Relaxed structures from a DFT study of an O vacancy near the interface of amorphous HfO2 on amorphous In3GaZn2O8

They can include metastable forms and reference structures, such as a clean host or a free molecule. Learned potentials proposed many of the starting structures, and made any amorphous part.

A periodic cell (Ga10Hf40In30O159Zn20, charge +1, net moment 1 μB), relaxed in r2SCAN:
259
Lattice="11 0 0 0 11 0 0 0 26.6804" pbc="T T T"
O 4.352 5.73 0.324
In 1.735 9.254 0.288
O 5.063 0.014 0.544
O 3.486 8.252 0.733
Ga 0.833 4.085 0.76
O 10.515 5.397 0.919
In 9.62 1.834 0.958
Zn 5.051 1.888 1.092
O 0.418 7.776 1.139
O 6.991 5.301 1.428
Zn 6.913 7.401 1.432
O 7.43 9.639 1.472
O 8.863 7.339 1.586
In 9.629 9.388 1.806
O 0.571 2.619 1.922
O 0.717 10.195 1.937
In 1.858 0.953 2.049
O 1.942 5.035 2.018
In 4.855 9.501 1.977
In 3.665 6.49 2.109
Zn 7.222 0.41 2.244
In 8.878 5.264 2.322
O 3.555 2.166 2.415
Ga 0.742 6.453 2.422
O 9.239 0.402 2.485
O 6.405 2.262 2.519
Zn 5.936 4.117 2.483
O 9.125 3.199 2.748
O 5.389 7.601 2.766
O 3.139 10.407 2.973
Zn 3.021 3.787 3.332
O 2.134 7.321 3.313
O 4.591 5.012 3.482
O 5.812 10.698 3.538
O 10.518 5.888 3.674
Zn 4.297 0.88 3.796
In 1.569 9.228 3.754
Zn 7.759 2.398 3.95
O 10.287 9.079 3.9
In 10.974 3.42 3.96
O 0.71 1.292 4.227
O 7.89 5.628 4.213
In 9.98 0.125 4.52
In 5.774 6.578 4.66
In 9.25 7.368 4.67
O 8.039 0.679 4.947
O 1.849 3.861 4.857
O 7.289 8.082 4.902
In 6.664 9.943 5.322
O 3.544 1.414 5.434
O 7.048 3.076 5.642
O 9.78 3.65 5.631
O 3.871 6.892 5.741
Ga 8.073 4.64 5.815
O 1.885 9.184 5.815
In 1.571 1.39 6.181
In 2.615 5.255 6.226
O 6.301 5.462 6.33
O 4.755 9.732 6.333
O 10.745 0.106 6.509
O 9.904 8.006 6.532
Ga 3.417 8.452 6.581
Ga 4.266 0.454 6.838
Zn 5.481 3.57 6.818
In 7.639 1.442 6.948
Zn 0.333 9.225 6.969
O 7.48 10.37 7.2
O 5.58 1.574 7.412
O 8.802 5.38 7.383
O 0.985 5.591 7.42
O 3.805 4.176 7.488
In 10.535 4.032 7.65
O 2.723 0.421 7.813
O 0.855 2.363 7.915
Ga 9.113 7.129 7.893
O 9.078 2.338 8.084
Zn 6.485 6.017 8.129
O 2.992 8.131 8.401
In 10.343 0.6 8.542
O 7.523 7.594 8.714
O 6.374 4.041 8.756
O 0.562 9.768 8.869
Zn 1.339 6.696 8.967
In 7.038 9.708 9.087
O 10.349 7.057 9.255
Zn 5.419 1.302 9.419
Zn 2.101 2.108 9.378
In 2.675 10.029 9.419
In 4.378 4.433 9.522
O 4.922 10.395 9.59
O 7.285 1.161 9.728
O 5.366 6.368 9.742
O 9.094 10.045 9.687
In 8.02 3.329 9.762
O 10.021 4.292 9.777
O 4.002 2.449 9.893
O 2.694 5.646 10.102
Ga 10.517 8.799 10.245
In 3.746 7.415 10.42
O 10.446 1.255 10.487
O 2.296 0.56 10.748
O 1.27 7.843 10.721
Ga 9.76 5.947 10.769
O 1.642 3.082 11.146
In 6.986 7.075 11.063
O 6.621 9.106 11.096
O 7.983 5.26 11.182
In 8.573 0.545 11.253
O 9.137 7.679 11.348
O 3.493 9.126 11.481
In 10.611 3.091 11.566
Ga 5.124 10.099 11.621
Zn 0.732 0.419 11.821
O 8.517 2.691 11.757
In 3.56 1.967 11.941
In 2.05 4.954 11.994
O 10.806 9.711 11.984
O 4.013 4.108 12.081
O 10.883 5.322 12.144
O 5.381 0.891 12.261
O 5.344 6.743 12.502
In 1.506 8.499 12.69
Zn 8.065 4.2 12.909
In 9.191 8.789 13.136
O 8.164 10.712 13.078
O 10.786 1.518 13.152
Ga 5.053 5.079 13.198
O 2.348 6.637 13.479
O 2.505 1.162 13.572
O 5.337 9.748 13.554
O 1.237 4.019 13.843
O 6.405 4.027 13.8
O 10.836 7.649 13.92
O 7.73 7.666 14.046
Zn 5.831 7.964 13.975
Hf 6.298 0.328 14.213
Hf 0.025 5.699 14.325
O 9.292 4.577 14.358
Zn 2.425 10.462 14.419
Zn 9.738 0.603 14.633
Hf 1.093 2.241 14.61
O 4.305 5.135 14.964
O 5.142 1.859 15.127
O 0.422 10.594 15.246
Hf 3.112 6.689 15.343
O 8.023 0.346 15.45
Zn 8.238 6.723 15.581
O 4.755 7.884 15.64
O 10.366 2.313 15.669
Hf 5.789 3.786 15.777
O 1.497 5.592 15.9
O 5.688 10.653 16.118
O 2.348 2.271 16.212
O 10.002 5.995 16.189
O 6.905 5.414 16.344
O 2.906 10.563 16.296
O 7.499 2.78 16.365
Hf 9.258 3.862 16.365
Hf 4.209 1.073 16.809
O 2.106 7.848 16.87
Hf 1.084 9.673 16.909
O 7.557 7.925 17.073
Hf 5.708 8.878 17.145
Hf 7.791 0.913 17.335
O 4.528 3.38 17.318
O 10.629 8.225 17.52
O 0.081 4.066 17.566
Hf 0.562 6.364 17.6
O 9.537 10.664 17.696
Hf 1.997 3.295 17.88
O 8.639 4.67 18.149
O 5.878 1.259 18.248
O 9.183 2.057 18.317
Hf 7.064 5.977 18.315
O 5.221 7.367 18.429
Hf 8.915 8.816 18.44
O 4.468 9.905 18.522
O 7.186 10.065 18.496
O 1.209 10.658 18.63
O 3.292 1.824 18.658
O 2.145 5.168 18.693
O 0.838 2.159 19.152
Hf 10.408 0.585 19.334
O 5.971 4.738 19.27
Hf 5.169 2.959 19.406
Hf 10.038 3.692 19.426
O 10.684 5.897 19.486
O 8.284 7.155 19.51
Hf 3.739 8.207 19.593
O 1.61 7.783 19.753
Hf 5.899 10.787 20.022
O 9.94 9.486 20.089
Hf 2.442 0.716 20.16
O 6.775 2.32 20.454
Hf 1.545 5.803 20.618
O 4.466 1.051 20.732
O 8.654 4.517 20.682
O 3.678 6.517 20.675
O 9.757 2 20.766
O 2.716 9.788 20.848
O 5.077 9.067 20.953
O 0.574 0.223 21.087
O 4.312 3.685 21.146
O 0.44 4.038 21.051
Hf 9.303 6.338 21.148
Hf 0.704 9.093 21.223
O 7.323 10.634 21.367
O 2.264 1.98 21.76
O 0.127 7.011 21.844
Hf 7.487 3.4 21.922
Hf 0.271 2.196 22.134
O 8.04 7.613 22.085
Hf 4.428 5.481 22.257
O 6.447 5.156 22.382
O 2.261 5.633 22.524
Hf 4.137 2.164 22.673
Hf 3.891 9.174 22.686
Hf 8.231 9.523 22.659
O 10.242 9.386 22.835
O 1.965 8.568 22.861
O 8.921 5.396 23.064
O 4.189 0.073 23.155
O 6.193 2.338 23.231
O 8.895 2.628 23.273
O 4.805 7.381 23.283
O 4.034 4.046 23.638
O 0.591 0.696 23.76
Hf 7.296 6.57 23.797
Hf 1.361 6.848 23.827
O 0.433 3.28 23.851
O 7.308 8.636 24.262
O 8.62 10.925 24.253
O 3.214 1.864 24.6
Hf 9.71 4.23 24.566
Hf 7.522 1.705 24.684
Hf 10.514 10.249 24.718
O 6.136 0.186 24.939
O 10.954 5.909 24.926
O 3.764 9.217 24.882
O 5.775 5.792 24.986
O 2.82 6.296 25.044
Hf 4.129 0.149 25.306
Hf 1.167 1.897 25.305
O 0.597 8.503 25.265
O 8.037 3.503 25.5
O 8.439 6.225 25.484
Hf 3.853 4.295 25.609
Hf 4.504 7.371 25.595
Hf 7.295 9.882 26.075
O 10.844 0.561 26.238
O 10.59 3.126 26.213
O 9.298 9.145 26.224
O 5.299 3.129 26.34
O 2.163 3.519 26.306
Zn 6.749 4.679 26.31
Hf 10.053 7.118 26.362
O 2.383 0.315 26.535
O 7.928 0.956 26.65
O 6.058 8.28 26.551

A periodic cell (Ga10Hf40In30O159Zn20, charge +1, net moment 1 μB), relaxed in r2SCAN:
259
Lattice="11 0 0 0 11 0 0 0 26.6804" pbc="T T T"
O 4.358 5.763 0.316
In 1.731 9.277 0.289
O 5.097 0.007 0.498
O 3.488 8.282 0.708
Ga 0.836 4.103 0.752
O 10.501 5.407 0.896
In 9.62 1.852 0.967
Zn 5.079 1.878 1.083
O 0.411 7.794 1.125
O 7.008 5.308 1.42
Zn 6.903 7.396 1.434
O 7.42 9.68 1.49
O 8.852 7.354 1.562
In 9.615 9.397 1.807
O 0.586 2.633 1.919
O 0.702 10.22 1.92
In 1.866 0.969 2.032
O 1.945 5.071 1.98
In 4.865 9.519 1.966
In 3.665 6.514 2.103
Zn 7.228 0.411 2.346
In 8.888 5.274 2.332
O 3.577 2.162 2.417
Ga 0.741 6.473 2.415
O 9.243 0.414 2.483
O 6.435 2.27 2.502
Zn 5.943 4.117 2.46
O 9.144 3.207 2.752
O 5.385 7.618 2.759
O 3.129 10.415 2.935
Zn 3.031 3.808 3.289
O 2.13 7.357 3.285
O 4.605 5.023 3.45
O 5.774 10.704 3.56
O 10.51 5.922 3.662
In 1.546 9.255 3.733
Zn 4.244 0.868 3.837
O 10.264 9.079 3.897
Zn 7.767 2.439 3.961
In 10.989 3.391 3.988
O 7.89 5.612 4.228
O 0.7 1.269 4.251
In 9.95 0.122 4.521
In 5.759 6.569 4.664
In 9.236 7.365 4.686
O 1.855 3.931 4.782
O 8.002 0.675 4.924
O 7.276 8.081 4.873
In 6.633 9.926 5.336
O 3.486 1.329 5.491
O 9.771 3.62 5.64
O 7.037 3.077 5.655
O 3.83 6.877 5.687
Ga 8.073 4.635 5.843
O 1.855 9.247 5.788
In 1.528 1.191 6.238
In 2.59 5.239 6.23
O 6.303 5.474 6.345
O 4.741 9.682 6.345
O 10.666 0.041 6.515
O 9.893 7.922 6.565
Ga 3.366 8.428 6.554
Zn 5.479 3.555 6.831
Ga 4.242 0.387 6.899
In 7.623 1.422 6.935
Zn 0.303 9.168 6.967
O 7.479 10.346 7.204
O 5.564 1.539 7.402
O 8.8 5.304 7.435
O 3.801 4.162 7.474
O 0.97 5.513 7.453
In 10.532 3.952 7.689
O 2.713 0.293 7.894
O 0.829 2.253 7.934
Ga 9.14 7.035 7.95
O 9.05 2.289 8.099
Zn 6.42 5.997 8.158
O 2.894 8.046 8.312
In 10.274 0.543 8.571
O 7.531 7.527 8.749
O 6.343 4.011 8.776
O 0.472 9.729 8.852
Zn 1.405 6.696 8.952
In 7.023 9.635 9.082
O 10.38 6.981 9.319
Zn 5.419 1.28 9.403
Zn 2.099 1.927 9.367
In 4.332 4.393 9.514
In 2.596 9.802 9.492
O 4.991 10.358 9.58
O 9.034 9.988 9.728
O 7.272 1.172 9.781
In 7.985 3.285 9.815
O 9.992 4.198 9.819
O 5.3 6.357 9.765
O 3.973 2.391 9.889
O 2.647 5.573 10.14
Ga 10.485 8.748 10.258
O 10.395 1.174 10.528
O 2.284 0.427 10.748
O 1.359 7.98 10.672
Ga 9.748 5.84 10.826
In 3.722 7.215 10.818
In 6.971 7.015 11.034
O 1.617 2.916 11.195
O 7.936 5.186 11.216
O 6.666 9.062 11.165
In 8.524 0.484 11.302
O 9.118 7.573 11.377
O 3.565 9.112 11.489
In 10.573 2.985 11.64
Ga 5.164 10.08 11.55
Zn 0.715 0.304 11.82
In 3.536 1.884 11.928
O 8.477 2.628 11.851
In 2.006 4.768 12.016
O 10.722 9.632 12.007
O 4.024 4.02 12.095
O 10.82 5.15 12.208
O 5.411 0.84 12.301
O 5.246 6.716 12.473
In 1.416 8.396 12.773
Zn 8.071 4.173 12.978
In 9.107 8.707 13.147
O 8.07 10.646 13.135
O 10.802 1.402 13.173
Ga 4.953 5.064 13.245
O 2.06 6.429 13.256
O 2.623 0.965 13.584
O 5.128 9.732 13.617
O 6.369 4.034 13.857
O 1.237 3.828 14.03
O 10.753 7.64 13.996
Zn 5.684 7.896 14.01
O 7.608 7.67 14.105
Zn 3.217 10.179 14.119
Hf 6.28 0.308 14.225
O 9.265 4.696 14.418
Hf 0.301 5.713 14.356
Zn 9.699 0.574 14.667
Hf 1.159 1.948 14.665
O 4.365 5.199 14.984
O 5.172 1.82 15.327
Zn 8.316 6.535 15.433
O 0.383 10.741 15.358
O 7.964 0.459 15.468
O 10.399 2.274 15.68
O 4.777 7.764 15.726
Hf 5.783 3.809 15.786
O 1.77 5.822 16.024
O 2.985 10.362 16.086
O 5.678 10.506 16.056
O 10.173 5.994 16.185
O 2.45 2.108 16.278
Hf 9.41 3.858 16.316
O 7.565 2.9 16.391
O 6.855 5.468 16.372
Hf 3.703 6.247 16.614
Hf 1.181 9.71 16.825
Hf 4.171 0.811 16.855
O 7.578 7.875 17.141
Hf 5.752 8.829 17.159
Hf 7.825 1.047 17.349
O 4.22 4.158 17.273
O 2.364 7.884 17.462
O 10.698 8.3 17.459
O 0.218 4.106 17.556
Hf 0.6 6.425 17.651
O 9.489 10.742 17.707
Hf 2.155 3.393 17.798
O 8.777 4.716 18.097
O 5.912 1.391 18.162
O 4.893 7.266 18.225
O 9.283 2.141 18.297
Hf 7.268 5.945 18.303
Hf 8.959 8.881 18.403
O 4.434 10.017 18.418
O 7.163 10.078 18.494
O 1.303 10.764 18.488
O 3.466 1.964 18.606
O 2.211 5.322 18.703
O 0.991 2.223 19.145
O 6.052 4.793 19.231
Hf 10.488 0.646 19.27
Hf 10.15 3.735 19.424
Hf 3.452 8.278 19.415
Hf 5.251 3.03 19.468
O 10.711 5.904 19.514
O 8.367 7.224 19.532
O 1.443 7.84 19.881
O 9.985 9.59 20.039
Hf 5.895 10.753 20.023
Hf 2.499 0.831 20.108
O 6.828 2.436 20.491
O 8.687 4.548 20.623
O 4.52 1.116 20.703
O 9.841 2.036 20.725
Hf 1.538 5.859 20.667
O 3.61 6.685 20.672
O 5.049 9.099 20.82
O 2.701 9.854 20.763
O 0.636 0.286 21.031
O 4.308 3.759 21.117
O 0.487 4.069 21.076
Hf 9.319 6.359 21.172
Hf 0.68 9.19 21.27
O 7.293 10.662 21.39
O 2.311 2.019 21.751
O 0.102 7.007 21.935
Hf 7.55 3.516 21.974
Hf 0.312 2.218 22.132
O 8.07 7.643 22.113
Hf 4.411 5.562 22.219
O 6.429 5.226 22.352
O 2.283 5.684 22.546
Hf 3.919 9.188 22.591
Hf 4.179 2.21 22.671
Hf 8.209 9.562 22.686
O 1.986 8.621 22.837
O 10.229 9.439 22.831
O 8.857 5.339 23.04
O 4.21 0.087 23.101
O 6.225 2.407 23.223
O 4.848 7.419 23.237
O 8.942 2.639 23.272
O 4.063 4.103 23.614
O 0.605 0.717 23.747
Hf 7.268 6.61 23.795
Hf 1.359 6.912 23.839
O 0.464 3.307 23.851
O 8.628 10.957 24.249
O 7.274 8.679 24.269
O 3.239 1.887 24.566
Hf 9.736 4.248 24.571
Hf 7.543 1.734 24.674
Hf 10.509 10.286 24.731
O 3.789 9.232 24.83
O 6.143 0.232 24.909
O 10.949 5.941 24.909
O 5.768 5.823 24.984
O 2.828 6.34 25.041
Hf 4.139 0.154 25.262
Hf 1.19 1.919 25.298
O 0.595 8.538 25.251
O 8.437 6.265 25.45
O 8.044 3.541 25.481
Hf 3.864 4.338 25.594
Hf 4.506 7.414 25.594
Hf 7.273 9.934 26.099
O 10.863 0.587 26.235
O 10.598 3.134 26.206
O 9.284 9.178 26.221
O 2.173 3.545 26.288
Zn 6.747 4.697 26.303
O 5.292 3.163 26.352
Hf 10.036 7.142 26.36
O 2.403 0.334 26.508
O 7.945 0.988 26.624
O 6.062 8.304 26.565

A periodic cell (Ga10Hf40In30O159Zn20), relaxed in r2SCAN:
259
Lattice="11 0 0 0 11 0 0 0 26.6804" pbc="T T T"
O 4.351 5.763 0.311
In 1.724 9.273 0.273
O 5.095 0.004 0.48
Ga 0.828 4.106 0.745
O 3.481 8.281 0.696
O 10.49 5.407 0.885
In 9.607 1.854 0.958
Zn 5.094 1.869 1.091
O 0.402 7.793 1.112
O 7.01 5.303 1.414
Zn 6.891 7.385 1.427
O 8.839 7.356 1.54
O 7.402 9.696 1.489
In 9.598 9.397 1.794
O 0.593 2.629 1.908
O 0.688 10.225 1.888
In 1.87 0.968 2.015
O 1.941 5.082 1.957
In 4.866 9.52 1.953
In 3.659 6.518 2.101
In 8.889 5.276 2.335
Zn 7.233 0.407 2.403
O 3.587 2.15 2.424
Ga 0.734 6.475 2.408
O 9.246 0.413 2.469
O 6.461 2.275 2.488
Zn 5.952 4.114 2.467
O 9.158 3.208 2.73
O 5.379 7.618 2.746
O 3.12 10.411 2.905
Zn 3.04 3.808 3.267
O 2.119 7.37 3.268
O 4.609 5.024 3.435
O 5.749 10.702 3.558
O 10.497 5.945 3.651
In 1.515 9.268 3.692
Zn 4.206 0.844 3.87
O 10.244 9.075 3.873
Zn 7.788 2.475 3.963
In 0.008 3.347 3.991
O 0.714 1.23 4.244
O 7.881 5.601 4.226
In 9.938 0.115 4.515
O 1.858 3.967 4.736
In 5.755 6.57 4.664
In 9.228 7.364 4.689
O 7.273 8.088 4.824
O 7.987 0.686 4.881
In 6.619 9.922 5.325
O 3.488 1.273 5.542
O 7.025 3.088 5.65
O 9.753 3.58 5.604
O 3.806 6.888 5.624
O 1.835 9.342 5.734
Ga 8.066 4.637 5.854
In 2.582 5.243 6.221
In 1.536 1.028 6.253
O 4.742 9.656 6.342
O 6.314 5.506 6.359
Ga 3.324 8.441 6.486
O 10.629 10.988 6.498
O 9.895 7.882 6.57
In 7.63 1.419 6.914
Zn 5.484 3.55 6.852
Ga 4.269 0.349 6.974
Zn 0.316 9.116 6.983
O 7.503 10.341 7.16
O 5.581 1.541 7.394
O 8.831 5.253 7.434
O 0.946 5.466 7.422
O 3.816 4.197 7.46
In 10.554 3.89 7.67
O 2.728 0.207 7.938
O 0.841 2.174 7.913
Ga 9.15 6.98 7.959
O 9.065 2.279 8.069
Zn 6.323 5.999 8.191
O 2.723 8.025 8.167
In 10.255 0.512 8.559
O 7.522 7.48 8.725
O 6.324 4.012 8.782
O 0.452 9.721 8.838
Zn 1.413 6.659 8.942
In 7.047 9.589 9.037
O 10.396 6.952 9.324
Zn 5.474 1.315 9.419
Zn 2.11 1.815 9.354
In 4.288 4.389 9.526
In 2.564 9.668 9.531
O 5.117 10.39 9.495
O 9.027 9.964 9.677
O 7.326 1.217 9.777
In 7.99 3.29 9.813
O 10.01 4.17 9.818
O 5.229 6.353 9.832
O 3.967 2.364 9.862
O 2.583 5.534 10.11
Ga 10.494 8.733 10.276
O 10.404 1.134 10.516
O 1.313 8.07 10.728
O 2.301 0.358 10.77
Ga 9.752 5.811 10.827
In 6.949 6.989 11.001
O 1.614 2.848 11.19
O 7.935 5.146 11.198
In 3.646 7.044 11.157
O 6.752 9.06 11.17
In 8.538 0.43 11.291
O 3.709 9.045 11.271
O 9.09 7.519 11.367
Ga 5.219 10.056 11.473
In 10.57 2.935 11.612
Zn 0.718 0.239 11.82
In 3.544 1.84 11.909
O 8.495 2.598 11.869
In 1.983 4.69 12.01
O 10.572 9.671 11.998
O 4.051 3.997 12.061
O 10.821 5.125 12.224
O 5.432 0.82 12.251
O 5.386 6.668 12.551
O 2.445 6.48 12.927
In 1.479 8.473 12.89
Zn 8.035 4.134 12.961
In 9.082 8.682 13.115
O 8.042 10.67 13.148
O 10.834 1.383 13.17
Ga 4.923 5.033 13.268
O 2.691 1.036 13.639
O 5.11 9.73 13.591
O 6.355 4.011 13.881
O 10.776 7.522 13.894
O 1.258 3.854 14.023
Zn 5.69 7.929 14.021
Zn 3.061 10.105 14.06
Hf 6.255 0.283 14.182
O 7.627 7.767 14.21
O 9.238 4.67 14.415
Hf 0.164 5.638 14.357
Zn 9.672 0.61 14.639
Hf 1.175 1.952 14.649
O 4.33 5.159 15.007
O 5.162 1.817 15.333
O 0.352 10.813 15.414
O 7.947 0.467 15.47
Zn 8.269 6.577 15.499
O 10.386 2.324 15.647
O 4.775 7.739 15.736
Hf 5.759 3.788 15.796
O 1.725 5.881 15.961
O 2.975 10.382 16.105
O 5.673 10.498 16.061
O 10.113 5.976 16.189
O 2.431 2.125 16.291
Hf 9.361 3.843 16.339
O 7.531 2.89 16.425
O 6.839 5.453 16.392
Hf 3.673 6.248 16.608
Hf 4.162 0.81 16.835
Hf 1.184 9.727 16.801
O 7.564 7.859 17.162
Hf 5.737 8.825 17.156
Hf 7.801 1.022 17.345
O 4.211 4.139 17.311
O 10.685 8.295 17.439
O 2.364 7.877 17.473
O 0.206 4.116 17.556
Hf 0.586 6.424 17.626
O 9.463 10.732 17.722
Hf 2.141 3.379 17.809
O 8.749 4.713 18.126
O 5.896 1.368 18.181
O 4.887 7.25 18.231
O 9.286 2.139 18.272
Hf 7.233 5.94 18.323
Hf 8.952 8.867 18.405
O 4.426 9.994 18.428
O 7.15 10.057 18.499
O 1.284 10.75 18.496
O 3.449 1.948 18.61
O 2.197 5.34 18.672
O 0.976 2.215 19.146
Hf 10.476 0.64 19.261
O 6.034 4.792 19.275
Hf 10.137 3.732 19.418
Hf 3.441 8.269 19.402
Hf 5.23 3.022 19.46
O 10.7 5.908 19.509
O 8.348 7.215 19.541
O 1.431 7.84 19.884
O 9.973 9.573 20.044
Hf 5.882 10.747 20.015
Hf 2.486 0.818 20.104
O 6.813 2.434 20.487
O 8.691 4.54 20.64
O 4.507 1.111 20.704
O 9.827 2.03 20.715
Hf 1.526 5.86 20.653
O 3.596 6.673 20.664
O 5.043 9.093 20.828
O 2.693 9.848 20.765
O 0.62 0.281 21.029
O 4.285 3.75 21.113
O 0.485 4.064 21.064
Hf 9.31 6.357 21.171
Hf 0.67 9.187 21.268
O 7.285 10.663 21.381
O 2.296 2.01 21.747
O 0.093 7.002 21.933
Hf 7.528 3.515 21.966
Hf 0.298 2.213 22.121
O 8.058 7.641 22.111
Hf 4.397 5.558 22.21
O 6.415 5.226 22.348
O 2.269 5.68 22.537
Hf 3.91 9.185 22.585
Hf 4.164 2.207 22.663
Hf 8.197 9.561 22.677
O 1.977 8.616 22.836
O 10.218 9.432 22.828
O 8.845 5.347 23.042
O 4.197 0.084 23.096
O 6.208 2.406 23.218
O 4.833 7.412 23.235
O 8.928 2.642 23.26
O 4.052 4.102 23.61
O 0.593 0.716 23.738
O 0.449 3.305 23.84
Hf 7.255 6.612 23.792
Hf 1.349 6.907 23.832
O 8.62 10.961 24.23
O 7.258 8.684 24.262
O 3.227 1.886 24.556
Hf 9.724 4.249 24.562
Hf 7.535 1.734 24.661
Hf 10.496 10.287 24.724
O 3.781 9.232 24.826
O 6.134 0.233 24.894
O 10.938 5.939 24.903
O 5.759 5.819 24.982
O 2.818 6.34 25.035
O 0.582 8.538 25.242
Hf 4.13 0.156 25.253
Hf 1.178 1.92 25.288
O 8.424 6.27 25.445
O 8.032 3.542 25.469
Hf 3.858 4.337 25.591
Hf 4.497 7.412 25.59
Hf 7.257 9.944 26.099
O 10.852 0.592 26.222
O 10.588 3.136 26.198
O 9.269 9.184 26.212
O 2.163 3.545 26.276
Zn 6.737 4.691 26.301
O 5.28 3.157 26.351
Hf 10.023 7.143 26.354
O 2.394 0.335 26.495
O 7.942 0.99 26.601
O 6.055 8.303 26.561
